Relaxed surfaces of Cd2In4Li3NaS10 (P21)

Miller indices refer to the conventional cell with roughly a = 8.2 Å, b = 6.6 Å, c = 17.6 Å, beta = 96.6°. A slab's termination, or an adsorbate's site, needn't be the most stable one. Unless it was free, the lattice is the bulk crystal's, which may come from another functional.

A (001) slab (4 Cd, 8 In, 6 Li, 2 Na and 20 S atoms), relaxed in r2SCAN+rVV10:
40
Lattice="6.5904 0 0 0 8.2423 0 0 0 29.9942" pbc="T T F"
S 3.924 1.994 7.145
S 3.933 6.132 7.353
Cd 6.176 1.991 7.998
Cd 6.236 6.125 8.049
Li 3.337 0.001 8.413
In 3.31 4.005 8.371
S 0.832 4.039 8.696
S 0.897 8.201 8.681
S 4.247 3.982 10.723
S 4.197 0.109 10.77
In 0.065 0.054 11.027
Li 0.069 4.061 11.004
In 3.383 2.077 11.993
Na 3.425 6.14 12.031
S 0.9 2.067 12.147
S 0.709 6.182 12.102
S 4.21 2.029 14.346
Li 0.078 1.984 14.432
In 0.073 6.202 14.489
S 4.195 6.189 14.613
S 0.899 4.063 15.381
In 3.368 4.05 15.505
Li 3.374 0.026 15.562
S 0.915 8.223 15.648
S 4.195 8.184 17.848
S 4.004 4.07 17.892
Na 0.13 4.112 17.963
In 0.088 8.174 18.001
In 3.36 1.955 18.968
Li 3.364 6.191 18.99
S 0.902 1.901 19.224
S 0.952 6.27 19.272
S 4.192 2.05 21.313
S 4.127 6.212 21.298
Li 0.042 2.008 21.582
In 0.015 6.247 21.623
Cd 2.941 4.127 21.945
Cd 2.881 0.019 21.996
S 0.638 4.119 22.642
S 0.629 0.016 22.85

A (100) slab (8 Cd, 16 In, 12 Li, 4 Na and 40 S atoms), relaxed in r2SCAN+rVV10 with the first 36 atoms held:
80
Lattice="6.5904 0 0 0 17.6437 0 0 0 30.6346" pbc="T T F"
S 4.024 16.469 11.735
Cd 6.563 16.413 11.773
In 3.294 11.876 12.349
S 0.816 11.842 12.357
Li 0.014 9.557 12.539
S 4.145 9.55 12.575
S 0.817 4.79 13.029
In 3.283 4.88 13.057
Li 0 2.555 13.411
S 4.172 2.613 13.429
In 3.279 15.566 13.902
S 0.81 15.483 13.974
Li 0.026 13.2 14.238
S 4.193 13.29 14.151
In 3.312 8.624 14.718
S 0.852 8.864 14.711
Na 0.038 6.336 15.036
S 3.927 6.254 15.005
Cd 3.282 1.639 15.599
S 0.736 1.714 15.601
S 4.031 16.869 15.871
Cd 6.577 16.944 15.874
Na 3.333 12.247 16.437
S 0.632 12.328 16.467
S 4.147 9.718 16.762
In 0.016 9.958 16.754
Li 3.321 5.383 17.235
S 0.898 5.292 17.321
S 4.105 3.1 17.498
In 6.574 3.017 17.571
S 0.877 15.97 18.044
Li 3.295 16.027 18.061
In 6.578 13.702 18.415
S 4.113 13.793 18.443
S 0.85 9.033 18.898
Li 3.309 9.025 18.934
S 0.697 0.783 7.454
S 3.943 15.675 7.615
Cd 3.053 0.227 8.034
Na 3.34 11.163 8.038
Cd 6.204 16.295 8.143
S 0.583 11.327 8.271
S 4.085 8.59 8.386
S 0.75 4.475 8.949
In 6.212 9.236 9.052
S 4.064 2.161 9.291
Li 3.132 4.39 9.252
In 6.57 2.184 9.36
Li 3.356 14.985 9.84
S 0.91 15.012 9.872
S 4.106 12.719 10.187
In 6.585 12.743 10.206
Li 3.333 8.141 10.61
S 0.877 8.069 10.791
In 6.579 5.739 10.907
S 4.094 5.816 10.939
S 0.711 1.196 11.52
Cd 3.255 1.242 11.536
S 4.11 6.728 19.149
In 0 6.702 19.151
S 0.74 2.122 19.727
Cd 3.297 2.3 19.788
S 4.042 17.451 19.878
Cd 6.589 17.356 20.004
In 3.308 12.728 20.525
S 0.822 12.778 20.536
S 4.216 10.45 20.686
Li 0.081 10.445 20.847
Li 6.407 3.66 21.321
In 3.339 5.733 21.301
S 0.826 5.845 21.308
In 3.001 16.102 21.584
S 4.101 3.498 21.8
Li 6.486 14.325 22.151
S 0.774 16.544 22.258
In 2.933 9.295 22.432
S 4.084 14.117 22.432
S 0.831 10.043 23.071
S 3.877 7.228 23.224
Na 0.014 7.495 23.363

A (102) slab (8 Cd, 16 In, 12 Li, 4 Na and 40 S atoms), relaxed in r2SCAN+rVV10 with the first 29 atoms held:
80
Lattice="6.5904 0 0 0 25.4812 0 0 0 26.1198" pbc="T T F"
S 4.147 10.736 11.003
S 0.817 4.561 11.311
In 3.283 4.648 11.275
Cd 6.577 21.683 11.349
S 4.031 21.623 11.395
Na 0.038 7.035 11.855
S 3.927 6.953 11.884
S 0.816 15.514 11.934
In 3.294 15.535 11.905
Cd 3.268 0.859 12.435
S 4.193 17.776 12.377
S 0.729 0.84 12.501
Li 0.026 17.763 12.502
Li 0 3.095 13.04
S 4.172 3.15 13.017
S 0.85 11.583 13.08
Li 3.309 11.601 13.112
Li 0.014 13.88 13.542
S 4.145 13.898 13.574
S 0.877 22.331 13.637
Li 3.295 22.386 13.614
Li 3.321 7.718 14.152
S 4.024 24.641 14.153
Cd 6.563 24.622 14.218
S 0.898 7.705 14.276
In 6.59 9.946 14.748
S 4.111 9.967 14.72
Na 3.333 18.446 14.799
S 0.632 18.528 14.77
S 0.897 5.613 7.347
Li 3.201 5.965 7.698
S 4.162 8.133 7.832
S 0.849 16.309 7.95
Li 6.443 7.616 8.056
Li 3.161 16.637 8.319
S 0.787 1.709 8.429
S 3.994 18.903 8.407
Li 3.132 1.944 8.68
Na 3.452 12.231 8.849
Cd 6.281 18.199 8.916
In 0.097 4.097 8.953
S 0.663 12.477 9.048
S 4.157 4.022 9.07
In 0.064 14.736 9.646
S 0.645 23.364 9.597
S 4.135 14.879 9.694
In 3.381 8.548 10.016
S 0.886 8.743 10.009
S 4.099 0.207 10.137
Cd 3.03 23.479 10.111
In 0.021 0.241 10.158
In 3.268 19.343 10.65
In 0.01 10.863 10.8
S 0.805 19.359 10.902
Cd 3.293 3.906 15.231
S 0.763 3.957 15.163
In 6.558 20.844 15.356
S 4.08 20.908 15.372
In 3.315 14.416 15.824
S 0.786 14.509 15.816
In 6.246 16.599 15.834
S 4.101 6.175 15.879
In 6.573 6.212 15.996
In 3.298 0.088 16.335
Cd 6.343 2.18 16.441
S 0.807 25.375 16.524
S 4.039 16.666 16.7
S 0.83 10.451 17.034
In 3.338 10.59 16.982
S 3.983 2.264 17.131
In 3.007 22.136 17.127
S 0.753 21.475 17.628
S 3.802 12.931 17.675
Cd 2.958 7.245 17.857
Na 6.549 12.843 17.853
Li 6.381 23.688 17.851
S 4.032 23.991 18.187
S 0.676 6.487 18.303
Li 6.392 8.711 18.377
S 4.111 9.174 18.816

A (10-1) slab (8 Cd, 16 In, 12 Li, 4 Na and 40 S atoms), relaxed in r2SCAN+rVV10:
80
Lattice="6.5904 0 0 0 18.6041 0 0 0 29.5697" pbc="T T F"
S 0.694 3.787 7.439
S 4.064 14.749 7.353
S 0.767 17.113 8.084
Cd 2.826 4.588 8.223
S 4.047 10.781 8.196
In 6.313 15 8.175
Li 3.097 16.739 8.403
Na 0.105 6.515 8.512
Li 6.38 10.864 8.596
S 4.021 6.713 8.777
In 3.301 12.998 8.931
S 0.8 12.988 9.011
In 3.274 8.895 9.63
In 0.051 3.176 9.719
S 0.792 9.013 9.686
S 4.181 3.107 9.816
Cd 0.034 17.658 10.448
S 4.044 17.598 10.476
S 1.056 5.207 10.778
Li 3.571 5.295 10.839
S 4.247 13.711 11.115
S 0.749 1.318 11.244
Cd 3.287 1.303 11.325
Li 0.078 13.494 11.323
S 4.138 9.16 11.945
In 0.013 9.318 12.013
S 0.824 15.738 11.987
In 3.3 15.819 12.018
Na 3.412 11.647 12.634
S 0.683 11.624 12.707
In 0.126 5.52 13.006
S 4.245 5.535 13.066
Li 0.048 1.582 13.596
S 4.203 1.574 13.702
Li 3.338 7.668 13.657
S 0.918 7.755 13.697
S 0.896 3.684 14.44
S 4.058 16.037 14.364
Cd 0.023 16.118 14.374
In 3.363 3.756 14.506
In 0.068 12.086 15.064
S 4.192 12.158 15.13
Cd 3.318 18.329 15.196
S 0.763 18.41 15.206
S 4.213 8.088 15.872
Li 0.043 8.174 15.913
S 0.907 14.269 15.868
Li 3.343 14.26 15.974
S 0.95 10.307 16.504
In 3.421 10.323 16.564
Na 0.117 4.196 16.935
S 3.978 4.219 16.863
In 0.004 0.023 17.551
S 4.12 0.105 17.583
In 3.308 6.525 17.556
S 0.843 6.683 17.624
Li 3.373 2.348 18.247
Cd 6.582 14.54 18.245
S 4.044 14.525 18.325
S 0.952 2.132 18.455
Li 0.276 10.548 18.731
S 4.351 10.636 18.792
S 0.749 16.849 19.094
Cd 3.329 16.789 19.122
S 0.886 12.735 19.754
S 4.087 6.83 19.883
In 6.569 6.948 19.94
In 3.347 12.666 19.85
In 0.005 2.845 20.639
S 4.095 2.855 20.559
S 0.726 9.13 20.792
Li 3.084 4.978 20.973
Na 3.4 9.328 21.058
Li 6.392 17.707 21.167
Cd 6.121 11.254 21.347
In 3.018 0.843 21.395
S 0.752 5.062 21.374
S 4.062 17.334 21.486
S 3.989 12.055 22.131
S 0.769 1.093 22.216

A (100) slab (16 Cd, 32 In, 24 Li, 8 Na and 80 S atoms), relaxed in r2SCAN+rVV10:
160
Lattice="6.5904 0 0 0 35.2874 0 0 0 31.4725" pbc="T T F"
S 0.741 0.805 7.505
S 3.986 33.343 7.627
Na 3.396 28.839 7.991
Cd 3.096 0.249 8.088
Na 3.323 10.976 8.068
S 0.589 11.235 8.239
Cd 6.239 33.968 8.185
S 0.65 29.045 8.277
S 4.144 8.443 8.43
S 4.164 26.272 8.386
S 0.779 4.504 8.981
S 0.803 22.155 9.005
In 6.235 9.19 9.116
In 6.262 26.979 9.075
S 4.097 19.734 9.177
S 4.103 2.183 9.345
Li 3.162 4.416 9.299
Li 3.203 21.941 9.322
In 0.019 2.216 9.402
S 0.813 15.029 9.584
Li 3.39 32.638 9.834
In 6.319 20.168 9.876
S 0.948 32.705 9.931
S 4.124 12.694 10.081
In 0.048 12.792 10.099
Li 3.118 14.881 10.082
In 0.04 30.44 10.226
S 4.154 30.362 10.159
Li 3.352 8.074 10.641
Li 3.389 25.804 10.591
S 0.936 25.833 10.834
S 0.907 8.068 10.884
In 0.036 23.541 10.912
S 4.14 23.486 10.942
In 0.017 5.75 10.954
S 4.123 5.78 11.028
Cd 3.298 18.852 11.392
S 0.762 1.238 11.567
Cd 3.31 1.283 11.602
Cd 0.006 16.278 11.556
S 0.755 18.776 11.559
S 4.041 16.448 11.665
S 4.064 34.132 11.706
Cd 0.019 34.122 11.843
In 3.304 11.829 12.233
S 0.829 11.839 12.271
In 3.339 29.508 12.309
S 0.861 29.509 12.369
S 4.181 9.518 12.544
S 4.199 27.184 12.556
Li 0.044 9.576 12.652
Li 0.056 27.25 12.678
S 0.85 22.41 12.95
S 0.844 4.757 13.053
In 3.323 22.526 13.064
In 3.305 4.881 13.16
Li 0.039 20.171 13.449
S 4.201 20.242 13.352
Li 0.033 2.55 13.475
S 4.207 2.608 13.535
In 3.294 15.543 13.831
S 0.825 15.507 13.858
In 3.329 33.229 13.879
S 4.21 13.268 14.03
S 0.861 33.163 14.02
Li 0.052 13.205 14.138
S 4.24 30.945 14.096
Li 0.072 30.877 14.232
In 3.358 8.621 14.702
In 3.371 26.26 14.698
S 0.895 8.822 14.755
S 0.906 26.454 14.764
Na 0.103 23.901 15.041
S 3.972 23.885 15.015
Na 0.083 6.291 15.098
S 3.956 6.254 15.093
Cd 3.337 19.258 15.532
S 0.79 19.368 15.608
Cd 3.309 1.641 15.706
S 0.766 1.734 15.674
S 4.062 16.849 15.798
Cd 0.014 16.941 15.767
S 4.085 34.502 15.864
Cd 0.041 34.611 15.94
S 0.661 12.328 16.379
Na 3.379 12.291 16.375
Na 3.398 29.969 16.431
S 0.677 29.984 16.458
S 4.19 9.761 16.717
S 4.201 27.416 16.709
In 0.063 9.962 16.771
In 0.076 27.61 16.774
Li 3.367 22.993 17.241
Li 3.347 5.377 17.334
S 0.915 5.315 17.442
S 0.945 22.925 17.377
S 4.156 20.707 17.452
In 6.59 3.039 17.642
S 4.12 3.075 17.615
In 0.034 20.641 17.593
S 0.912 15.975 17.938
Li 3.328 16.033 17.998
Li 3.334 33.699 18.023
S 0.906 33.628 18.121
In 0.01 13.701 18.312
S 4.139 13.826 18.419
In 0.027 31.344 18.409
S 4.145 31.46 18.522
Li 3.339 9.006 18.821
Li 3.351 26.62 18.795
S 0.886 9.064 18.928
S 0.903 26.686 18.917
S 4.157 24.361 19.104
S 4.124 6.744 19.202
In 0.009 6.754 19.239
In 0.044 24.362 19.163
Cd 3.314 19.748 19.63
S 0.746 2.134 19.807
S 0.769 19.738 19.766
Cd 3.301 2.304 19.916
Cd 0.015 17.3 19.871
S 4.057 17.345 19.906
S 4.05 35.094 19.913
Cd 0.003 35.018 20.081
S 0.828 12.803 20.444
In 3.312 12.832 20.518
S 0.845 30.384 20.53
S 4.202 10.514 20.589
S 4.231 28.037 20.638
In 3.331 30.328 20.56
Li 0.057 10.508 20.831
Li 0.094 28.066 20.881
In 3.335 23.43 21.246
S 0.858 23.508 21.314
Li 6.413 3.701 21.39
In 3.343 5.791 21.374
S 0.829 5.888 21.392
S 4.243 21.165 21.541
Li 0.095 21.232 21.638
In 3.024 33.702 21.597
S 4.109 3.553 21.889
S 0.808 16.4 22.128
In 3.314 16.366 22.071
Li 6.457 14.166 22.174
Li 6.498 31.929 22.15
S 0.802 34.136 22.296
In 2.94 9.393 22.357
In 2.967 26.891 22.397
S 4.074 14.079 22.491
S 4.098 31.715 22.467
S 0.848 10.14 23.043
S 0.868 27.598 23.087
S 3.884 7.347 23.234
S 3.946 24.824 23.195
Cd 2.944 19.902 23.287
Na 0.028 7.607 23.404
Cd 6.392 18.334 23.384
Na 0.1 25.031 23.481
S 0.691 20.526 23.845
S 4.036 17.777 23.968
